Relaxed point defects in TlPt2Se3 (P-3m1)

Each is one defect in a periodic cell, named by the atoms that it adds and removes. Nearby atoms may have rearranged, and its site needn't be the most stable one. Unless it was free, the lattice is the bulk crystal's, which may come from another functional.

One Tl vacancy (Pt16Se24Tl7, charge -1), loosely relaxed in r2SCAN:
47
Lattice="7.4654 0 -6.0186 7.4654 0 6.0186 0 -12.9304 0" pbc="T T T"
Se 7.471 -2.191 -4.798
Tl 3.745 -10.737 -2.059
Tl 11.184 -10.738 -2.057
Tl 7.467 -4.325 -2.057
Se 7.47 -10.715 -1.252
Se 1.848 -7.561 -1.295
Se 13.091 -7.561 -1.292
Se 1.914 -1.097 -1.271
Se 13.026 -1.102 -1.269
Se 5.668 -7.557 -1.247
Se 9.273 -7.561 -1.244
Se 3.752 -4.28 -1.238
Se 11.185 -4.279 -1.235
Se 5.576 -1.096 -1.244
Se 9.359 -1.099 -1.245
Pt 1.856 -9.695 -0.055
Pt 13.082 -9.696 -0.052
Pt 3.73 -12.928 -0.002
Pt 7.468 -12.91 0.002
Pt 5.607 -9.688 0.02
Pt 9.33 -9.689 0.026
Pt 3.744 -6.478 -0.013
Pt 7.47 -6.464 0.047
Pt 11.194 -6.477 -0.012
Pt 1.874 -3.243 -0.012
Pt 5.609 -3.236 0.021
Pt 9.328 -3.237 0.025
Pt 13.066 -3.245 -0.008
Pt 11.205 -0.003 -0.003
Se 1.885 -11.813 1.219
Se 13.049 -11.818 1.218
Se 3.697 -8.663 1.213
Se 11.244 -8.661 1.216
Se 1.812 -5.402 1.22
Se 13.124 -5.404 1.222
Se 5.562 -11.838 1.261
Se 9.374 -11.841 1.261
Se 5.617 -5.377 1.283
Se 9.319 -5.38 1.288
Se 7.469 -2.172 1.266
Tl 7.469 -8.643 2.083
Tl 3.718 -2.163 2.057
Tl 11.226 -2.164 2.058
Tl 7.469 -4.336 3.946
Se 7.467 -10.748 4.741
Pt 7.469 -12.929 5.987
Pt 7.469 -6.486 5.956

One Pt vacancy (Pt15Se24Tl8, charge +2), relaxed in r2SCAN:
47
Lattice="7.4654 0 -6.0186 7.4654 0 6.0186 0 -12.9304 0" pbc="T T T"
Se 7.414 -2.153 -4.698
Tl 7.501 -8.695 -4.008
Tl 3.718 -10.81 -2.207
Tl 11.191 -10.711 -2.108
Tl 7.422 -4.239 -2.012
Se 7.51 -10.781 -1.322
Se 9.3 -7.545 -1.277
Se 13.089 -7.543 -1.275
Se 1.807 -7.596 -1.216
Se 5.652 -7.598 -1.216
Se 11.196 -4.269 -1.222
Se 3.726 -4.191 -1.155
Se 9.4 -1.118 -1.24
Se 12.997 -1.118 -1.234
Se 2.071 -0.853 -0.916
Se 5.386 -0.86 -0.93
Pt 1.895 -9.816 -0.117
Pt 5.557 -9.826 -0.13
Pt 9.332 -9.695 -0.046
Pt 13.05 -9.696 -0.043
Pt 3.73 -6.466 -0.001
Pt 7.482 -6.468 -0.002
Pt 11.194 -6.466 0
Pt 14.907 -6.466 0
Pt 9.337 -3.238 0.042
Pt 13.056 -3.237 0.045
Pt 7.555 -0.003 -0.011
Pt 11.197 -0.002 -0.001
Pt 14.832 -0.003 0.008
Pt 1.9 -3.109 0.126
Pt 5.562 -3.114 0.114
Se 2.07 -12.071 0.925
Se 5.386 -12.081 0.914
Se 9.393 -11.818 1.229
Se 12.99 -11.816 1.24
Se 3.733 -8.742 1.153
Se 11.192 -8.664 1.222
Se 1.808 -5.336 1.213
Se 5.653 -5.334 1.213
Se 9.298 -5.39 1.275
Se 13.09 -5.388 1.276
Se 7.513 -2.151 1.307
Tl 7.42 -8.707 2.003
Tl 11.195 -2.223 2.106
Tl 3.738 -2.12 2.203
Tl 7.501 -4.227 4.014
Se 7.41 -10.783 4.711

One Pt vacancy (Pt15Se24Tl8, charge +4), relaxed in r2SCAN:
47
Lattice="7.4654 0 -6.0186 7.4654 0 6.0186 0 -12.9304 0" pbc="T T T"
Se 7.451 -2.37 -4.578
Tl 7.469 -8.677 -4.024
Tl 3.82 -10.808 -2.159
Tl 11.116 -10.818 -2.164
Tl 7.461 -4.227 -2.08
Se 7.463 -10.734 -1.263
Se 9.285 -7.552 -1.277
Se 13.1 -7.551 -1.266
Se 1.84 -7.545 -1.262
Se 5.643 -7.544 -1.276
Se 1.976 -1.155 -1.297
Se 12.945 -1.173 -1.328
Se 11.205 -4.253 -1.204
Se 3.714 -4.236 -1.193
Se 5.549 -1.096 -1.233
Se 9.377 -1.105 -1.239
Pt 13.085 -9.755 -0.084
Pt 1.862 -9.743 -0.065
Pt 3.69 -12.928 0.01
Pt 5.594 -9.689 -0.034
Pt 9.342 -9.699 -0.042
Pt 3.73 -6.458 0.005
Pt 7.466 -6.466 -0.002
Pt 11.203 -6.472 -0.007
Pt 5.588 -3.227 0.037
Pt 9.342 -3.237 0.03
Pt 7.467 0 0.001
Pt 11.244 -0.003 -0.014
Pt 1.852 -3.17 0.075
Pt 13.067 -3.182 0.055
Se 5.554 -11.822 1.235
Se 9.388 -11.83 1.228
Se 3.725 -8.679 1.198
Se 11.22 -8.695 1.186
Se 1.988 -11.753 1.318
Se 12.958 -11.772 1.288
Se 1.832 -5.375 1.258
Se 5.649 -5.374 1.271
Se 9.289 -5.384 1.27
Se 13.096 -5.381 1.253
Se 7.47 -2.201 1.261
Tl 7.472 -8.7 2.076
Tl 3.815 -2.111 2.16
Tl 11.114 -2.122 2.155
Tl 7.464 -4.25 4.019
Se 7.482 -10.561 4.567
Pt 7.467 -6.465 6.015

One Pt vacancy (Pt15Se24Tl8, charge -2), loosely relaxed in r2SCAN:
47
Lattice="7.4654 0 -6.0186 7.4654 0 6.0186 0 -12.9304 0" pbc="T T T"
Se 7.466 -2.197 -4.784
Tl 7.466 -8.715 -3.944
Tl 11.196 -10.792 -2.115
Tl 7.457 -4.22 -2.076
Tl 3.731 -11.565 -1.547
Se 5.725 -1.162 -1.397
Se 1.835 -7.578 -1.251
Se 5.626 -7.566 -1.252
Se 13.096 -7.556 -1.26
Se 9.292 -7.548 -1.261
Se 11.203 -4.277 -1.262
Se 1.755 -1.137 -1.344
Se 9.397 -1.11 -1.286
Se 13.007 -1.11 -1.268
Se 7.459 -10.738 -1.235
Se 3.725 -4.275 -1.243
Pt 1.86 -9.704 0.023
Pt 5.597 -9.701 0.006
Pt 9.342 -9.696 -0.017
Pt 13.038 -9.697 -0.002
Pt 0.006 -6.471 -0.002
Pt 3.728 -6.468 -0.002
Pt 7.451 -6.461 0.001
Pt 11.196 -6.468 -0.001
Pt 1.859 -3.232 -0.011
Pt 5.598 -3.228 -0.026
Pt 9.349 -3.237 0.001
Pt 13.048 -3.237 0.016
Pt 7.498 -0.007 -0.019
Pt 11.195 -0.002 -0.001
Pt 14.89 0 0.017
Se 3.733 -8.658 1.241
Se 1.832 -5.366 1.249
Se 5.62 -5.355 1.247
Se 7.465 -2.195 1.212
Se 5.706 -11.794 1.342
Se 9.38 -11.826 1.264
Se 12.993 -11.825 1.284
Se 11.186 -8.657 1.263
Se 9.295 -5.379 1.259
Se 13.096 -5.385 1.261
Se 1.729 -11.769 1.395
Tl 3.727 -1.362 1.541
Tl 7.453 -8.722 2.067
Tl 11.193 -2.142 2.112
Tl 7.468 -4.212 3.949
Se 7.458 -10.739 4.806

One Pt vacancy (Pt15Se24Tl8, charge +1, atomic moments summing to 0.7 μB), loosely relaxed in r2SCAN:
47
Lattice="7.4654 0 -6.0186 7.4654 0 6.0186 0 -12.9304 0" pbc="T T T"
Se 7.442 -2.159 -4.723
Tl 7.501 -8.698 -3.999
Tl 3.719 -10.934 -2.129
Tl 11.193 -10.746 -2.098
Tl 7.422 -4.235 -2.022
Se 7.483 -10.776 -1.299
Se 9.294 -7.545 -1.273
Se 13.095 -7.544 -1.272
Se 1.817 -7.587 -1.233
Se 5.643 -7.587 -1.231
Se 11.198 -4.264 -1.225
Se 3.728 -4.223 -1.186
Se 9.386 -1.114 -1.247
Se 13.012 -1.113 -1.237
Se 2.048 -0.925 -1
Se 5.404 -0.928 -1.003
Pt 1.9 -9.782 -0.082
Pt 5.554 -9.79 -0.092
Pt 9.326 -9.697 -0.041
Pt 13.058 -9.695 -0.034
Pt 3.729 -6.467 -0.001
Pt 7.47 -6.466 0
Pt 11.194 -6.468 -0.001
Pt 14.92 -6.467 -0.001
Pt 9.331 -3.238 0.033
Pt 13.064 -3.237 0.039
Pt 7.513 -0.004 -0.009
Pt 11.195 -0.002 -0.001
Pt 14.878 0 0.007
Pt 1.903 -3.146 0.087
Pt 5.558 -3.148 0.081
Se 2.048 -11.999 1.008
Se 5.405 -12.013 0.99
Se 9.377 -11.822 1.234
Se 13.004 -11.82 1.244
Se 3.732 -8.711 1.184
Se 11.19 -8.67 1.225
Se 1.816 -5.347 1.231
Se 5.642 -5.344 1.229
Se 9.294 -5.388 1.271
Se 13.094 -5.389 1.271
Se 7.489 -2.159 1.286
Tl 7.422 -8.71 2.016
Tl 11.197 -2.187 2.096
Tl 3.732 -1.998 2.126
Tl 7.5 -4.225 4.001
Se 7.435 -10.773 4.733

One Pt vacancy (Pt15Se24Tl8, charge +3, atomic moments summing to 0.8 μB), loosely relaxed in r2SCAN:
47
Lattice="7.4654 0 -6.0186 7.4654 0 6.0186 0 -12.9304 0" pbc="T T T"
Se 7.422 -2.351 -4.568
Tl 7.428 -8.69 -4.028
Tl 3.806 -10.828 -2.156
Tl 11.124 -10.8 -2.172
Tl 7.437 -4.261 -2.081
Se 12.953 -1.183 -1.369
Se 7.459 -10.735 -1.263
Se 5.632 -7.548 -1.265
Se 9.286 -7.548 -1.287
Se 13.114 -7.534 -1.296
Se 9.367 -1.105 -1.261
Se 1.845 -7.555 -1.239
Se 3.705 -4.244 -1.169
Se 11.205 -4.245 -1.222
Se 1.956 -1.152 -1.231
Se 5.531 -1.095 -1.198
Pt 9.348 -9.696 -0.06
Pt 13.089 -9.741 -0.135
Pt 11.254 0 -0.076
Pt 7.467 -12.929 -0.002
Pt 1.861 -9.75 -0.034
Pt 5.599 -9.692 -0.016
Pt 3.728 -6.464 0.029
Pt 7.466 -6.464 -0.002
Pt 11.206 -6.464 -0.035
Pt 9.334 -3.236 0.013
Pt 13.072 -3.178 0.027
Pt 3.679 -12.927 0.07
Pt 1.844 -3.188 0.128
Pt 5.585 -3.234 0.055
Se 9.403 -11.833 1.194
Se 12.978 -11.776 1.224
Se 3.727 -8.683 1.216
Se 11.229 -8.685 1.163
Se 13.088 -5.372 1.232
Se 5.565 -11.823 1.257
Se 1.82 -5.394 1.29
Se 5.647 -5.381 1.283
Se 9.302 -5.38 1.26
Se 7.473 -2.194 1.258
Se 1.978 -11.745 1.362
Tl 7.497 -8.667 2.075
Tl 3.809 -2.128 2.165
Tl 11.128 -2.099 2.15
Tl 7.504 -4.237 4.021
Se 7.512 -10.578 4.561
Pt 7.467 -6.463 6.016

One Pt vacancy (Pt15Se24Tl8, charge -1, atomic moments summing to 0.8 μB), relaxed in r2SCAN:
47
Lattice="7.4654 0 -6.0186 7.4654 0 6.0186 0 -12.9304 0" pbc="T T T"
Se 7.459 -2.199 -4.785
Se 9.168 -11.771 -4.613
Tl 7.465 -8.706 -3.949
Tl 11.194 -10.774 -2.101
Tl 7.456 -4.227 -2.071
Tl 3.759 -11.601 -1.51
Se 5.752 -1.162 -1.409
Se 1.723 -1.136 -1.382
Se 13.102 -7.56 -1.254
Se 9.29 -7.548 -1.256
Se 11.201 -4.278 -1.266
Se 9.399 -1.105 -1.287
Se 13.008 -1.108 -1.267
Se 7.466 -10.736 -1.233
Se 1.838 -7.591 -1.239
Se 5.624 -7.584 -1.245
Se 3.723 -4.271 -1.246
Pt 1.875 -9.72 0.022
Pt 5.599 -9.72 0.02
Pt 9.341 -9.69 -0.006
Pt 13.04 -9.699 0.002
Pt 0.01 -6.471 -0.001
Pt 3.728 -6.468 -0.001
Pt 7.447 -6.463 0
Pt 11.195 -6.468 0
Pt 1.858 -3.214 -0.022
Pt 5.584 -3.213 -0.023
Pt 9.347 -3.234 -0.003
Pt 13.049 -3.243 0.004
Pt 7.494 -0.004 -0.016
Pt 11.195 -0.002 -0.001
Pt 14.894 -0.002 0.014
Se 3.736 -8.663 1.246
Se 1.833 -5.35 1.244
Se 5.617 -5.343 1.236
Se 7.46 -2.197 1.215
Se 9.38 -11.826 1.264
Se 12.99 -11.829 1.285
Se 11.188 -8.656 1.268
Se 9.286 -5.374 1.252
Se 13.099 -5.385 1.255
Se 5.737 -11.797 1.38
Tl 3.698 -1.322 1.49
Tl 7.458 -8.69 2.073
Tl 11.195 -2.159 2.099
Tl 7.466 -4.244 3.944
Se 7.463 -10.737 4.805

One Se vacancy (Pt16Se23Tl8, charge -2), loosely relaxed in r2SCAN:
47
Lattice="7.4654 0 -6.0186 7.4654 0 6.0186 0 -12.9304 0" pbc="T T T"
Pt 7.46 -12.911 -6.006
Pt 7.398 -6.42 -5.962
Se 7.389 -2.197 -4.793
Se 8.99 -5.171 -4.559
Tl 7.482 -8.591 -3.912
Tl 11.252 -10.776 -2.113
Tl 7.293 -4.71 -1.972
Tl 3.997 -10.446 -1.905
Se 11.141 -4.281 -1.351
Se 7.553 -10.725 -1.276
Se 9.282 -7.691 -1.335
Se 13.106 -7.551 -1.275
Se 1.872 -1.086 -1.286
Se 5.572 -1.131 -1.286
Se 9.373 -1.075 -1.284
Se 13.032 -1.037 -1.286
Se 3.676 -4.311 -1.189
Se 1.831 -7.496 -1.121
Pt 3.734 -12.919 -0.083
Pt 11.133 -6.47 -0.094
Pt 9.293 -3.24 -0.09
Pt 13.004 -3.207 -0.088
Pt 7.467 -12.92 -0.033
Pt 11.194 -12.929 0.013
Pt 9.408 -9.764 -0.017
Pt 13.085 -9.663 0.022
Pt 7.376 -6.881 0.036
Pt 3.762 -6.474 0
Pt 5.611 -3.29 -0.013
Pt 1.804 -3.207 0.002
Pt 1.947 -9.664 0.092
Pt 5.92 -9.439 0.053
Se 5.551 -11.776 1.129
Se 9.192 -5.404 1.11
Se 3.93 -8.571 1.212
Se 11.202 -8.617 1.227
Se 5.658 -5.532 1.19
Se 12.972 -5.325 1.196
Se 7.463 -2.203 1.202
Se 1.949 -11.854 1.256
Se 9.365 -11.868 1.286
Se 13.021 -11.814 1.274
Tl 3.781 -2.162 1.973
Tl 11.136 -2.235 2.04
Tl 7.624 -8.662 2.261
Tl 7.468 -4.314 3.921
Se 7.529 -10.674 4.837

One Se vacancy (Pt16Se23Tl8, charge -1, atomic moments summing to 0.8 μB), relaxed in r2SCAN:
47
Lattice="7.4654 0 -6.0186 7.4654 0 6.0186 0 -12.9304 0" pbc="T T T"
Pt 7.466 -12.925 -6.002
Pt 7.422 -6.429 -5.95
Se 7.406 -2.191 -4.785
Se 9.157 -5.281 -4.631
Tl 7.464 -8.615 -3.894
Tl 11.257 -10.768 -2.1
Tl 7.343 -4.641 -2.005
Tl 3.952 -10.478 -1.933
Se 7.52 -10.701 -1.261
Se 9.273 -7.674 -1.329
Se 13.115 -7.542 -1.258
Se 11.154 -4.269 -1.334
Se 1.883 -1.105 -1.261
Se 5.564 -1.109 -1.288
Se 9.369 -1.064 -1.282
Se 13.031 -1.051 -1.273
Se 3.691 -4.306 -1.215
Se 1.826 -7.527 -1.143
Pt 3.731 -12.916 -0.062
Pt 11.136 -6.466 -0.09
Pt 9.286 -3.23 -0.094
Pt 13.022 -3.217 -0.067
Pt 7.458 -12.907 -0.034
Pt 11.193 -12.925 0.01
Pt 9.396 -9.753 -0.018
Pt 13.088 -9.673 0.017
Pt 7.344 -6.835 -0.002
Pt 3.74 -6.464 0.033
Pt 5.61 -3.275 -0.03
Pt 1.828 -3.232 0.027
Pt 1.93 -9.68 0.093
Pt 5.852 -9.442 0.054
Se 5.547 -11.759 1.139
Se 9.172 -5.409 1.08
Se 3.884 -8.581 1.239
Se 11.205 -8.62 1.216
Se 5.661 -5.499 1.181
Se 12.987 -5.34 1.212
Se 7.457 -2.192 1.191
Se 1.937 -11.86 1.27
Se 9.36 -11.862 1.279
Se 13.025 -11.823 1.27
Tl 11.139 -2.223 2.036
Tl 3.79 -2.144 2
Tl 7.606 -8.666 2.223
Tl 7.475 -4.308 3.928
Se 7.525 -10.709 4.845

One Se vacancy (Pt16Se23Tl8, charge +1, atomic moments summing to 0.7 μB), relaxed in r2SCAN:
47
Lattice="7.4654 0 -6.0186 7.4654 0 6.0186 0 -12.9304 0" pbc="T T T"
Pt 7.468 -0.01 -5.992
Se 7.461 -2.214 -4.782
Tl 7.451 -8.638 -3.907
Tl 11.215 -10.77 -2.057
Tl 7.41 -4.462 -2.076
Tl 3.826 -10.597 -2.029
Se 9.253 -7.595 -1.3
Se 3.74 -4.325 -1.254
Se 11.18 -4.256 -1.281
Se 5.556 -1.087 -1.288
Se 9.359 -1.069 -1.257
Se 7.447 -10.674 -1.243
Se 1.871 -7.576 -1.223
Se 13.127 -7.55 -1.246
Se 1.905 -1.104 -1.229
Se 13.024 -1.071 -1.238
Pt 11.173 -6.461 -0.058
Pt 9.294 -3.227 -0.053
Pt 3.731 -12.913 -0.021
Pt 7.442 -12.897 -0.022
Pt 11.186 -12.926 0.027
Pt 9.343 -9.703 -0.02
Pt 13.076 -9.692 0.015
Pt 7.39 -6.612 0.008
Pt 0.027 -6.46 0.021
Pt 3.782 -6.502 0.01
Pt 1.879 -3.264 0.018
Pt 5.612 -3.256 -0.046
Pt 13.054 -3.23 -0.028
Pt 1.889 -9.701 0.061
Pt 5.672 -9.564 0.069
Se 9.215 -5.408 1.12
Se 5.552 -11.766 1.176
Se 11.195 -8.632 1.208
Se 1.851 -5.377 1.25
Se 5.647 -5.426 1.21
Se 13.073 -5.378 1.211
Se 7.448 -2.181 1.194
Se 1.911 -11.854 1.28
Se 9.344 -11.827 1.262
Se 13.024 -11.835 1.275
Se 3.785 -8.621 1.26
Tl 3.796 -2.163 2.038
Tl 11.18 -2.197 2.057
Tl 7.523 -8.649 2.156
Tl 7.47 -4.291 3.937
Se 7.492 -10.746 4.829

One interstitial Tl atom (Pt16Se24Tl9, charge +1), relaxed in r2SCAN:
49
Lattice="7.4654 0 -6.0186 7.4654 0 6.0186 0 -12.9304 0" pbc="T T T"
Pt 7.46 -6.543 -5.944
Pt 7.463 -0.024 -5.735
Se 7.462 -2.228 -4.503
Tl 7.461 -8.65 -3.9
Tl 3.649 -10.743 -2.082
Tl 11.267 -10.733 -2.081
Tl 7.459 -4.286 -2.126
Se 7.461 -10.708 -1.525
Se 5.62 -7.428 -1.373
Se 9.305 -7.431 -1.374
Se 5.463 -1.078 -1.422
Se 9.463 -1.079 -1.425
Se 1.83 -7.629 -1.182
Se 13.092 -7.627 -1.184
Se 3.558 -4.292 -1.218
Se 11.365 -4.294 -1.222
Se 1.858 -1.2 -0.985
Se 13.068 -1.196 -0.988
Pt 7.462 -12.91 -0.291
Pt 5.655 -9.611 -0.235
Pt 9.263 -9.612 -0.229
Pt 5.514 -3.224 -0.173
Pt 9.41 -3.225 -0.175
Pt 7.462 -6.393 -0.081
Pt 3.728 -6.467 -0.002
Pt 11.193 -6.467 -0.003
Pt 3.726 -0.003 -0.002
Pt 11.195 -0.003 -0.004
Pt 1.943 -9.713 0.167
Pt 12.978 -9.712 0.167
Pt 1.803 -3.325 0.227
Pt 13.124 -3.325 0.221
Se 7.464 -2.223 0.926
Se 5.598 -11.737 0.976
Se 9.322 -11.74 0.981
Se 3.9 -8.644 1.21
Se 11.023 -8.643 1.213
Se 5.628 -5.307 1.176
Se 9.295 -5.309 1.178
Se 1.992 -11.856 1.419
Se 12.927 -11.858 1.417
Se 1.835 -5.507 1.368
Se 13.083 -5.505 1.367
Tl 7.466 -8.545 1.974
Tl 3.809 -2.194 2.076
Tl 11.12 -2.202 2.074
Tl 7.462 -0.002 3.005
Tl 7.457 -4.391 4.038
Se 7.459 -10.712 5.085

One interstitial Tl atom (Pt16Se24Tl9, charge -1), loosely relaxed in r2SCAN:
49
Lattice="7.4654 0 -6.0186 7.4654 0 6.0186 0 -12.9304 0" pbc="T T T"
Pt 7.455 -6.628 -5.896
Pt 7.459 -0.011 -5.589
Se 7.435 -2.238 -4.433
Tl 7.469 -8.701 -3.879
Tl 7.44 -4.453 -2.277
Tl 11.326 -10.765 -2.076
Tl 3.61 -10.81 -2.042
Se 9.527 -1.078 -1.613
Se 5.35 -1.014 -1.581
Se 7.494 -10.661 -1.53
Se 9.322 -7.58 -1.374
Se 5.59 -7.547 -1.403
Se 11.476 -4.357 -1.3
Se 3.386 -4.349 -1.326
Se 1.783 -7.729 -1.203
Se 13.094 -7.715 -1.152
Se 13.085 -1.162 -0.982
Se 1.921 -1.075 -0.778
Pt 7.472 -12.922 -0.456
Pt 5.411 -3.262 -0.481
Pt 9.441 -3.283 -0.437
Pt 5.676 -9.683 -0.181
Pt 9.295 -9.714 -0.153
Pt 7.456 -6.463 -0.162
Pt 3.693 -6.521 -0.073
Pt 11.201 -6.526 -0.019
Pt 11.149 -0.027 -0.033
Pt 3.837 -12.885 0.138
Pt 1.924 -9.776 0.164
Pt 13.004 -9.79 0.183
Pt 13.135 -3.32 0.225
Pt 1.787 -3.319 0.262
Se 7.409 -2.288 0.424
Se 9.221 -11.898 1.03
Se 5.615 -5.278 0.995
Se 9.276 -5.299 1.036
Se 5.816 -11.815 1.067
Se 3.885 -8.7 1.223
Se 11.05 -8.72 1.272
Se 1.856 -5.539 1.353
Se 13.075 -5.502 1.382
Se 12.84 -11.89 1.467
Se 2.081 -11.805 1.561
Tl 7.49 -8.601 1.969
Tl 11.024 -2.208 2.004
Tl 3.947 -2.246 2.051
Tl 7.706 -1.956 3.122
Tl 7.354 -4.726 4.122
Se 7.469 -10.855 5.084

One interstitial Tl atom (Pt16Se24Tl9, charge -3), relaxed in r2SCAN:
49
Lattice="7.4654 0 -6.0186 7.4654 0 6.0186 0 -12.9304 0" pbc="T T T"
Pt 7.463 -6.592 -5.983
Pt 7.46 -0.087 -5.761
Se 7.622 -2.302 -4.66
Tl 7.416 -8.766 -3.901
Tl 7.516 -4.354 -2.173
Tl 11.159 -10.862 -2.056
Tl 3.604 -10.875 -2.049
Se 9.746 -1.328 -1.627
Se 7.312 -10.81 -1.397
Se 5.641 -7.618 -1.374
Se 9.315 -7.54 -1.385
Se 3.685 -4.415 -1.356
Se 2.194 -1.415 -1.421
Se 5.536 -1.117 -1.38
Se 11.43 -4.41 -1.299
Se 1.82 -7.679 -1.214
Se 13.106 -7.726 -1.216
Se 13.125 -1.237 -0.982
Pt 7.479 -0.096 -0.312
Pt 9.199 -9.7 -0.183
Pt 5.598 -3.327 -0.204
Pt 9.494 -3.348 -0.234
Pt 5.544 -9.709 -0.07
Pt 7.471 -6.521 -0.092
Pt 3.733 -6.55 -0.039
Pt 11.2 -6.557 -0.019
Pt 1.921 -3.389 0.016
Pt 3.731 -0.079 -0.014
Pt 11.206 -0.097 -0.019
Pt 1.864 -9.777 0.132
Pt 12.911 -9.777 0.176
Pt 13.198 -3.42 0.155
Se 9.282 -11.89 0.941
Se 7.581 -2.312 0.871
Se 5.644 -5.425 1.142
Se 9.288 -5.39 1.174
Se 1.918 -11.969 1.34
Se 3.771 -8.678 1.283
Se 10.982 -8.713 1.255
Se 13.09 -5.585 1.345
Se 1.83 -5.491 1.303
Se 5.241 -11.649 1.401
Se 12.682 -11.797 1.574
Tl 7.421 -8.705 2.004
Tl 11.215 -2.254 2.027
Tl 3.881 -2.228 1.99
Tl 7.438 -0.095 2.96
Tl 7.506 -4.363 3.955
Se 7.355 -10.807 5.075

One interstitial Pt atom (Pt17Se24Tl8, charge +2), relaxed in r2SCAN:
49
Lattice="7.4654 0 -6.0186 7.4654 0 6.0186 0 -12.9304 0" pbc="T T T"
Pt 7.44 -0.032 -5.988
Se 7.459 -2.209 -4.739
Tl 7.438 -8.63 -3.956
Tl 3.792 -10.783 -2.074
Tl 7.427 -4.319 -2.071
Tl 10.914 -10.821 -2.012
Se 13.091 -7.546 -1.382
Se 1.842 -7.577 -1.297
Se 9.274 -7.517 -1.282
Se 11.215 -4.256 -1.27
Se 9.333 -1.083 -1.268
Se 7.404 -10.72 -1.191
Se 5.648 -7.573 -1.176
Se 3.719 -4.27 -1.232
Se 1.886 -1.098 -1.206
Se 5.537 -1.081 -1.21
Se 13.025 -1.105 -1.248
Pt 13.07 -9.695 -0.104
Pt 11.21 -6.454 -0.062
Pt 7.483 -12.929 0.021
Pt 11.181 -12.926 -0.031
Pt 1.89 -9.686 -0.033
Pt 9.329 -9.682 -0.031
Pt 3.731 -6.458 -0.001
Pt 1.851 -3.243 0.026
Pt 5.598 -3.24 0.004
Pt 9.342 -3.225 -0.038
Pt 13.078 -3.24 0.009
Pt 5.595 -9.673 0.134
Pt 7.471 -6.444 0.055
Pt 3.681 -0.005 0.07
Se 13.003 -11.814 1.219
Se 11.243 -8.644 1.154
Se 1.791 -5.408 1.218
Se 13.116 -5.41 1.199
Se 9.35 -5.333 1.247
Se 7.484 -2.202 1.229
Se 5.565 -11.89 1.252
Se 1.885 -11.807 1.291
Se 9.375 -11.827 1.252
Se 3.682 -8.615 1.291
Se 5.607 -5.364 1.28
Tl 7.816 -8.433 2.032
Tl 3.73 -2.244 2.094
Tl 11.229 -2.166 2.075
Pt 5.956 -10.24 2.987
Tl 7.477 -4.267 3.919
Se 7.509 -10.794 4.791
Pt 7.457 -6.5 5.936

One interstitial Pt atom (Pt17Se24Tl8, charge +4), relaxed in r2SCAN:
49
Lattice="7.4654 0 -6.0186 7.4654 0 6.0186 0 -12.9304 0" pbc="T T T"
Se 7.469 -2.102 -4.938
Tl 7.468 -8.629 -4.008
Tl 3.871 -10.824 -2.178
Tl 11.083 -10.816 -2.164
Tl 7.471 -4.297 -2.043
Se 1.81 -7.455 -1.402
Se 13.101 -7.465 -1.42
Se 2.002 -1.076 -1.41
Se 12.931 -1.082 -1.392
Se 5.648 -7.589 -1.228
Se 9.288 -7.586 -1.231
Se 7.464 -10.82 -1.116
Se 3.888 -4.229 -1.144
Se 11.046 -4.236 -1.139
Se 5.649 -1.171 -1.031
Se 9.287 -1.158 -1.031
Pt 1.793 -9.671 -0.327
Pt 13.145 -9.669 -0.295
Pt 1.908 -3.184 -0.08
Pt 13.022 -3.191 -0.062
Pt 11.197 -12.926 -0.013
Pt 5.555 -9.736 0.038
Pt 9.372 -9.731 0.032
Pt 3.735 -6.457 -0.022
Pt 7.467 -6.503 0.044
Pt 11.199 -6.466 -0.01
Pt 3.734 0.001 -0.028
Pt 7.468 -0.003 0.241
Pt 5.679 -3.259 0.282
Pt 9.251 -3.251 0.274
Se 1.823 -11.761 0.981
Se 13.112 -11.767 1.002
Se 3.577 -8.687 1.103
Se 11.348 -8.693 1.116
Se 1.822 -5.324 1.195
Se 13.104 -5.334 1.206
Se 5.461 -11.852 1.36
Se 9.459 -11.838 1.362
Se 5.634 -5.461 1.392
Se 9.295 -5.458 1.388
Se 7.466 -2.217 1.565
Tl 7.454 -8.994 1.916
Tl 3.608 -2.103 2.139
Tl 11.322 -2.097 2.13
Pt 7.51 -6.466 2.984
Tl 7.455 -3.943 4.076
Se 7.462 -10.707 4.423
Pt 7.463 -12.924 5.737
Pt 7.458 -6.416 5.954

One interstitial Pt atom (Pt17Se24Tl8, charge -2), loosely relaxed in r2SCAN:
49
Lattice="7.4654 0 -6.0186 7.4654 0 6.0186 0 -12.9304 0" pbc="T T T"
Pt 7.44 -6.493 -5.983
Pt 7.453 -0.044 -5.796
Se 7.387 -2.31 -4.6
Tl 7.376 -8.615 -3.911
Tl 11.266 -10.79 -2.112
Tl 3.704 -10.748 -2.079
Tl 7.384 -4.293 -2.106
Se 7.36 -10.721 -1.503
Se 9.213 -7.455 -1.44
Se 5.373 -1.167 -1.424
Se 9.418 -1.085 -1.437
Se 13.103 -7.566 -1.281
Se 5.571 -7.488 -1.259
Se 11.247 -4.249 -1.339
Se 3.621 -4.306 -1.179
Se 13.125 -1.108 -1.201
Se 1.856 -7.642 -1.093
Se 1.788 -1.155 -1.101
Pt 9.234 -9.649 -0.314
Pt 7.398 -0.013 -0.293
Pt 9.344 -3.202 -0.153
Pt 5.595 -9.679 -0.092
Pt 11.158 -6.44 -0.109
Pt 5.537 -3.231 -0.062
Pt 12.98 -9.667 0.038
Pt 7.44 -6.424 -0.045
Pt 13.055 -3.259 0.021
Pt 3.683 -0.036 0.001
Pt 11.224 -0.01 -0.048
Pt 3.726 -6.462 0.117
Pt 1.799 -3.296 0.148
Pt 1.939 -9.708 0.297
Se 9.271 -11.782 0.9
Se 5.6 -11.864 1.094
Se 11.001 -8.633 1.096
Se 9.296 -5.316 1.15
Se 7.454 -2.146 1.051
Se 12.936 -11.814 1.344
Se 13.038 -5.4 1.253
Se 5.667 -5.298 1.291
Se 3.884 -8.644 1.357
Se 1.781 -5.439 1.376
Se 1.967 -11.898 1.468
Tl 7.485 -8.549 2.047
Tl 11.111 -2.17 2.026
Tl 3.795 -2.16 2.068
Pt 8.548 -10.988 2.993
Tl 7.465 -4.312 3.969
Se 7.535 -10.74 5.11
